Relaxed structures from a DFT study of the aqueous equilibrium [Zn(SO4)(H2O)5] ⇌ [Zn(SO4)(OH)(H2O)4]⁻ + H⁺; ligand, in any protonation state: sulfate

They can include metastable forms and fragments. Learned potentials proposed many of the starting structures.

A dissolved species (8 H, 8 O, 1 S and 1 Zn atoms, singlet), relaxed in B3LYP-D4 in a continuum of water:
18
pbc="F F F"
Zn -0.477 -0.391 0.094
O 1.523 -0.553 0.512
S 2.487 0.576 0.185
O 2.032 1.782 0.93
O 2.403 0.825 -1.281
O 3.837 0.178 0.585
O -2.565 -0.335 -0.194
O -0.568 1.323 1.236
O -0.739 -2.326 0.736
O -0.036 -0.035 -1.888
H -0.014 -2.684 1.275
H -2.906 0.507 -0.538
H -1.154 2.025 0.91
H -0.602 0.617 -2.332
H -2.914 -1.017 -0.792
H 0.887 0.348 -1.866
H -1.559 -2.525 1.218
H 0.363 1.685 1.208

A dissolved species (6 H, 7 O, 1 S and 1 Zn atoms, singlet), relaxed in B3LYP-D4 in a continuum of water:
15
pbc="F F F"
Zn -0.169 0.67 0.504
O -0.867 -1.153 0.733
S -0.404 -2.194 -0.298
O -0.824 -1.7 -1.635
O 1.078 -2.257 -0.218
O -1.029 -3.47 0.033
O -0.678 2.101 1.773
O 1.804 0.22 0.504
O -0.796 0.965 -1.4
H 2.361 0.713 -0.122
H 0.051 2.575 2.211
H -0.847 0.028 -1.741
H 1.796 -0.73 0.201
H -1.286 2.784 1.44
H -0.189 1.448 -1.985

A dissolved species (8 H, 8 O, 1 S and 1 Zn atoms, singlet), relaxed in B3LYP-D4 in a continuum of water:
18
pbc="F F F"
Zn 0.212 -0.557 0.043
O 0.081 0.851 -1.444
S -0.617 2.179 -1.2
O -2.018 1.881 -0.793
O -0.574 2.974 -2.427
O 0.098 2.859 -0.084
O -1.823 -0.486 0.394
O 1.14 -1.821 -1.281
O 1.183 0.818 1.233
O 0.364 -2.116 1.459
H 1.718 -2.512 -0.916
H -0.055 -1.913 2.312
H -2.111 0.362 -0.049
H 0.973 0.777 2.179
H -2.337 -1.204 -0.007
H 1.267 -2.4 1.676
H 0.858 1.703 0.9
H 1.643 -1.394 -1.994

A dissolved species (8 H, 8 O, 1 S and 1 Zn atoms, singlet), relaxed in B3LYP-D4 in a continuum of water:
18
pbc="F F F"
Zn -0.269 0.084 -0.545
O 1.315 0.926 0.449
S 1.912 0.265 1.68
O 3.001 1.099 2.188
O 0.821 0.121 2.685
O 2.399 -1.082 1.272
O -1.788 -0.706 -1.774
O 0.833 -1.639 -0.802
O -0.261 1.712 -1.8
O -1.367 -0.104 1.197
H -1.099 1.967 -2.222
H 0.34 -2.472 -0.736
H -2.547 -0.119 -1.928
H -0.684 0.01 1.918
H 0.112 2.524 -1.421
H 1.492 -1.63 -0.051
H -2.042 0.58 1.337
H -2.17 -1.538 -1.448

A dissolved species (8 H, 8 O, 1 S and 1 Zn atoms, singlet), relaxed in B3LYP-D4 in a continuum of water:
18
pbc="F F F"
Zn -0.025 -0.598 0.131
O -0.562 0.561 -1.474
S -0.658 2.073 -1.353
O 0.674 2.573 -0.913
O -1.038 2.633 -2.651
O -1.678 2.372 -0.31
O 0.365 -1.957 1.694
O 1.639 0.564 0.527
O -1.615 0.177 1.189
O -0.073 -2.234 -1.112
H 0.576 -1.536 2.544
H 1.096 -2.574 1.525
H 2.485 0.195 0.226
H 1.48 1.397 -0.002
H -1.465 0.327 2.136
H -1.777 1.072 0.775
H 0.095 -2.048 -2.051
H 0.481 -2.999 -0.882

A dissolved species (10 H, 9 O, 1 S and 1 Zn atoms, singlet), relaxed in B3LYP-D4 in a continuum of water:
21
pbc="F F F"
Zn -0.427 0.046 0.171
O 0.457 0.309 -1.679
S 1.953 0.253 -1.909
O 2.431 -1.088 -1.469
O 2.583 1.31 -1.069
O 2.226 0.472 -3.332
O 0.819 -1.647 0.575
O -1.763 1.692 -0.139
O -1.318 -0.303 2.087
O 0.939 1.443 1.033
O -1.912 -1.189 -0.765
H 1.284 -1.59 1.425
H 1.525 -1.582 -0.127
H -1.692 2.389 0.533
H -2.703 1.452 -0.166
H -2.171 0.145 2.214
H -1.488 -1.238 2.286
H 1.36 1.126 1.848
H 1.667 1.506 0.355
H -2.16 -1.974 -0.251
H -1.609 -1.531 -1.622

A dissolved species (10 H, 9 O, 1 S and 1 Zn atoms, singlet), relaxed in B3LYP-D4 in a continuum of water:
21
pbc="F F F"
Zn 0.377 0.275 0.039
O 0.032 -1.667 -0.578
S -1.294 -2.379 -0.405
O -2.336 -1.578 -1.108
O -1.19 -3.727 -0.968
O -1.599 -2.424 1.053
O 2.276 -0.252 0.877
O 1.427 0.637 -1.796
O 0.75 2.319 0.563
O -0.522 -0.149 1.927
O -1.501 0.934 -0.765
H 3.03 0.232 0.502
H 2.344 -0.131 1.838
H 1.395 1.557 -2.105
H 1.096 0.104 -2.538
H -0.051 2.832 0.758
H 1.322 2.431 1.34
H -1.007 -1.007 1.773
H -1.197 0.496 2.19
H -1.4 1.419 -1.599
H -1.954 0.078 -0.998

A dissolved species (10 H, 9 O, 1 S and 1 Zn atoms, singlet), relaxed in B3LYP-D4 in a continuum of water:
21
pbc="F F F"
Zn -0.169 0.115 0.389
O 0.139 -1.561 -0.786
S 0.777 -1.515 -2.159
O 0.815 -2.87 -2.717
O 2.15 -0.956 -2.005
O -0.038 -0.603 -3.01
O -0.606 1.832 1.591
O 0.6 -0.875 2.132
O -0.946 1.213 -1.278
O 1.813 0.793 -0.02
O -2.116 -0.631 0.881
H 0.003 -0.882 2.898
H -2.437 -0.4 1.768
H 1.851 1.71 -0.333
H -0.02 1.935 2.359
H -0.716 0.632 -2.054
H -0.545 2.673 1.109
H 2.108 0.228 -0.788
H 1.435 -0.504 2.46
H -2.181 -1.599 0.827
H -1.915 1.267 -1.263

A dissolved species with 12 outer waters (34 H, 21 O, 1 S and 1 Zn atoms, singlet), relaxed in B3LYP-D4 in a continuum of water:
57
pbc="F F F"
Zn -0.125 -0.169 0.406
O 0.588 -1.911 -0.525
S 1.589 -1.97 -1.657
O 1.628 -3.35 -2.165
O 2.903 -1.53 -1.144
O 1.13 -1.032 -2.725
O -0.925 1.681 1.16
O 0.439 -0.759 2.373
O -0.653 0.588 -1.548
O 1.876 0.629 0.275
O -2.003 -1.17 0.669
H 0.421 0.028 2.964
H -2.718 -0.492 0.699
H 2.004 1.439 -0.29
H -0.51 1.895 2.032
H -0.06 0.073 -2.15
H -0.721 2.419 0.541
H 2.436 -0.067 -0.141
H -0.184 -1.417 2.757
H -2.242 -1.772 -0.085
H -1.587 0.361 -1.809
O -3.217 -0.003 -2.121
H -3.144 -0.971 -1.983
H -3.552 0.348 -1.273
O 2.288 2.811 -1.255
H 2.453 2.313 -2.094
H 1.36 3.133 -1.303
O -0.814 -4.645 -1.586
H -0.64 -4.689 -0.62
H 0.011 -4.234 -1.928
O -2.733 -2.72 -1.427
H -3.546 -3.215 -1.247
H -2.03 -3.413 -1.561
O 0.455 1.776 3.482
H 0.285 2.159 4.355
H 1.399 1.985 3.246
O -0.406 3.23 -1.062
H -1.026 3.836 -1.496
H -0.572 2.334 -1.447
O 3.681 4.04 0.797
H 3.264 4.903 0.941
H 3.231 3.668 0.003
O 2.946 1.952 2.497
H 3.213 2.768 2.012
H 2.647 1.357 1.774
O 2.699 1.15 -3.385
H 2.16 0.353 -3.166
H 2.375 1.442 -4.25
O 0.128 -4.162 1.038
H -0.461 -3.838 1.749
H 0.376 -3.344 0.552
O -1.47 -2.681 2.858
H -1.908 -2.176 2.132
H -2.122 -2.772 3.569
O -3.574 1.053 0.536
H -4.282 1.283 1.155
H -2.76 1.491 0.871

A dissolved species (7 H, 8 O, 1 S and 1 Zn atoms, charge -1, singlet), relaxed in B3LYP-D4 in a continuum of water:
17
pbc="F F F"
Zn -0.251 -0.931 -0.088
O 1.46 0.11 0.25
S 1.458 1.61 0.491
O 0.727 2.25 -0.639
O 2.844 2.078 0.562
O 0.731 1.865 1.763
O -0.786 -2.746 0.158
O -1.324 0.594 -1.06
O 0.636 -1.449 -2.051
O -1.068 -0.14 1.824
H -0.002 -1.833 -2.673
H -0.471 0.636 1.988
H -2.11 0.876 -0.564
H -1.256 -2.846 0.997
H -0.909 -0.754 2.557
H 1.002 -0.676 -2.511
H -0.681 1.355 -1.003

A dissolved species (5 H, 7 O, 1 S and 1 Zn atoms, charge -1, singlet), relaxed in B3LYP-D4 in a continuum of water:
14
pbc="F F F"
Zn -1 -0.627 -0.305
O 0.336 0.319 -1.462
S 1.553 0.99 -0.832
O 1.053 2.027 0.11
O 2.301 -0.055 -0.083
O 2.366 1.576 -1.897
O -1.237 0.979 0.991
O 0.412 -1.776 0.68
O -2.508 -1.591 -0.875
H 0.291 -1.855 1.64
H -3.157 -0.998 -1.281
H -1.253 0.751 1.934
H 1.249 -1.251 0.54
H -0.407 1.512 0.84

A dissolved species (9 H, 9 O, 1 S and 1 Zn atoms, charge -1, singlet), relaxed in B3LYP-D4 in a continuum of water:
20
pbc="F F F"
Zn -0.182 0.025 -0.677
O -0.476 -0.752 1.227
S 0.072 -0.172 2.511
O -0.372 -0.999 3.638
O -0.436 1.224 2.637
O 1.558 -0.154 2.412
O -0.018 0.329 -2.611
O -0.535 2.022 0.089
O 1.964 0.215 -0.207
O -2.349 -0.323 -0.899
O 0.13 -2.163 -1.424
H -0.511 1.905 1.078
H 1.995 0.053 0.774
H 0.804 0.8 -2.805
H 0.186 2.635 -0.122
H 2.479 -0.501 -0.61
H -2.819 -0.213 -0.057
H -2.77 0.304 -1.508
H 0.286 -1.706 -2.276
H 0.993 -2.528 -1.172

A dissolved species (7 H, 8 O, 1 S and 1 Zn atoms, charge -1, singlet), relaxed in B3LYP-D4 in a continuum of water:
17
pbc="F F F"
Zn -0.295 -0.045 -0.927
O -0.941 -0.758 0.86
S -0.295 -0.349 2.174
O -0.88 -1.148 3.253
O -0.549 1.103 2.37
O 1.17 -0.589 2.055
O -1.084 0.202 -2.645
O -0.603 2.025 -0.163
O 1.736 0.195 -0.433
O 0.155 -2.159 -1.416
H -0.642 1.872 0.817
H 1.734 -0.069 0.53
H -1.394 1.113 -2.743
H -1.475 2.37 -0.411
H 2.017 1.124 -0.449
H 0.739 -2.269 -2.184
H 0.607 -2.618 -0.689

A dissolved species (7 H, 8 O, 1 S and 1 Zn atoms, charge -1, singlet), relaxed in B3LYP-D4 in a continuum of water:
17
pbc="F F F"
Zn -0.113 -0.171 -0.944
O -0.278 -1.232 0.778
S 0.152 -0.669 2.122
O -0.246 -1.606 3.175
O -0.516 0.653 2.296
O 1.626 -0.483 2.085
O 0.087 -0.611 -2.79
O -0.461 1.738 -0.134
O 2.046 0.156 -0.502
O -2.307 -0.428 -1.11
H -0.514 1.526 0.84
H 2.096 -0.08 0.461
H 1.017 -0.55 -3.051
H 0.3 2.333 -0.232
H 2.602 -0.493 -0.961
H -2.766 -0.247 -0.274
H -2.723 0.163 -1.759

A dissolved species (9 H, 9 O, 1 S and 1 Zn atoms, charge -1, singlet), relaxed in B3LYP-D4 in a continuum of water:
20
pbc="F F F"
Zn -0.184 0.047 -0.788
O -0.498 -0.732 1.142
S 0.102 -0.23 2.432
O -0.356 -1.077 3.54
O -0.332 1.183 2.624
O 1.587 -0.279 2.302
O -0.063 0.618 -2.655
O -0.573 2.032 0.097
O 1.959 0.274 -0.286
O -2.362 -0.293 -0.993
O 0.13 -2.11 -1.281
H -0.492 1.887 1.077
H 1.995 0.041 0.681
H 0.787 1.055 -2.805
H 0.117 2.673 -0.133
H 2.494 -0.396 -0.739
H -2.788 -0.307 -0.121
H -2.803 0.424 -1.478
H 0.705 -2.228 -2.054
H 0.575 -2.582 -0.559

A dissolved species with 12 outer waters (31 H, 20 O, 1 S and 1 Zn atoms, charge -1, singlet), relaxed in B3LYP-D4 in a continuum of water:
53
pbc="F F F"
Zn 0.645 -0.022 -1.848
O 0.687 -0.643 0.115
S 1.668 -0.134 1.146
O 1.599 -1.03 2.317
O 1.283 1.249 1.514
O 3.023 -0.147 0.549
O -0.687 0.397 -3.207
O 0.557 2.074 -1.05
O 2.679 0.167 -2.18
O 0.594 -2.106 -2.292
H 0.839 2.013 -0.11
H 3.051 -0.007 -1.285
H -0.552 1.281 -3.579
H -0.381 2.404 -1.001
H 2.889 1.117 -2.358
H 0.106 -2.23 -3.139
H 0.112 -2.644 -1.61
O -2.105 -0.665 0.52
H -2.46 -0.324 -0.336
H -1.143 -0.781 0.375
O -1.515 1.644 1.937
H -0.539 1.586 1.849
H -1.827 0.827 1.48
O 2.864 2.877 -2.249
H 2.868 3.479 -3.009
H 1.938 2.848 -1.912
O -0.112 -3.229 2.17
H -0.947 -2.839 2.523
H 0.529 -2.487 2.207
O -1.71 0.274 4.413
H -0.762 0.12 4.635
H -1.677 0.856 3.621
O 1 -0.151 4.851
H 1.259 -0.464 3.953
H 1.196 -0.895 5.441
O 4.368 2.324 0.125
H 3.934 2.617 -0.7
H 3.916 1.483 0.34
O -2.468 -1.972 2.943
H -2.516 -1.55 2.059
H -2.217 -1.225 3.539
O -2.009 2.839 -0.621
H -1.932 2.574 0.322
H -2.476 2.083 -1.046
O -0.858 -1.809 -4.638
H -0.291 -1.772 -5.422
H -0.819 -0.891 -4.235
O -2.9 0.504 -1.824
H -2.094 0.44 -2.434
H -3.678 0.29 -2.358
O -0.76 -3.606 -0.47
H -0.495 -3.463 0.477
H -1.673 -3.282 -0.513

A dissolved species with 12 outer waters (33 H, 21 O, 1 S and 1 Zn atoms, charge -1, singlet), relaxed in B3LYP-D4 in a continuum of water:
56
pbc="F F F"
Zn -0.381 0.54 -1.151
O -0.6 0.361 0.96
S 0.226 1.003 2.038
O -0.352 0.65 3.35
O 0.188 2.473 1.836
O 1.617 0.499 1.917
O -0.329 0.658 -3.156
O -0.591 2.685 -0.825
O 1.795 0.744 -0.889
O -2.583 0.329 -1.083
O -0.199 -1.606 -1.129
H -0.459 2.779 0.145
H 1.996 0.625 0.063
H 0.151 1.446 -3.447
H 0.219 3.104 -1.203
H 2.336 0.066 -1.386
H -2.826 -0.551 -0.751
H -2.894 0.375 -2.026
H 0.212 -1.868 -1.98
H 0.436 -1.861 -0.413
O -0.451 -3.356 2.543
H -0.691 -4.293 2.5
H -1.23 -2.848 2.188
O -2.322 -1.71 1.49
H -1.651 -1.046 1.21
H -2.826 -1.2 2.16
O -3.605 1.983 0.93
H -2.995 2.732 1.016
H -3.24 1.453 0.185
O -2.874 0.649 -3.729
H -1.866 0.666 -3.637
H -3.075 -0.146 -4.245
O 2.356 4.04 1.177
H 1.603 3.478 1.477
H 2.139 4.933 1.485
O 3.615 -3.051 -0.455
H 2.843 -2.823 0.121
H 3.432 -3.946 -0.78
O 1.468 -2.177 0.97
H 1.582 -1.291 1.377
H 0.858 -2.675 1.565
O 3.191 -1.045 -2.317
H 2.457 -1.338 -2.904
H 3.365 -1.807 -1.714
O 1.985 3.439 -1.526
H 2.179 3.787 -0.626
H 2.083 2.468 -1.408
O 0.875 -1.576 -3.69
H 0.62 -1.969 -4.537
H 0.408 -0.676 -3.62
O 0.365 -1.71 4.674
H 0.096 -2.388 4.019
H 0.147 -0.864 4.226
O -3.191 0.387 3.212
H -2.229 0.505 3.358
H -3.381 0.966 2.438
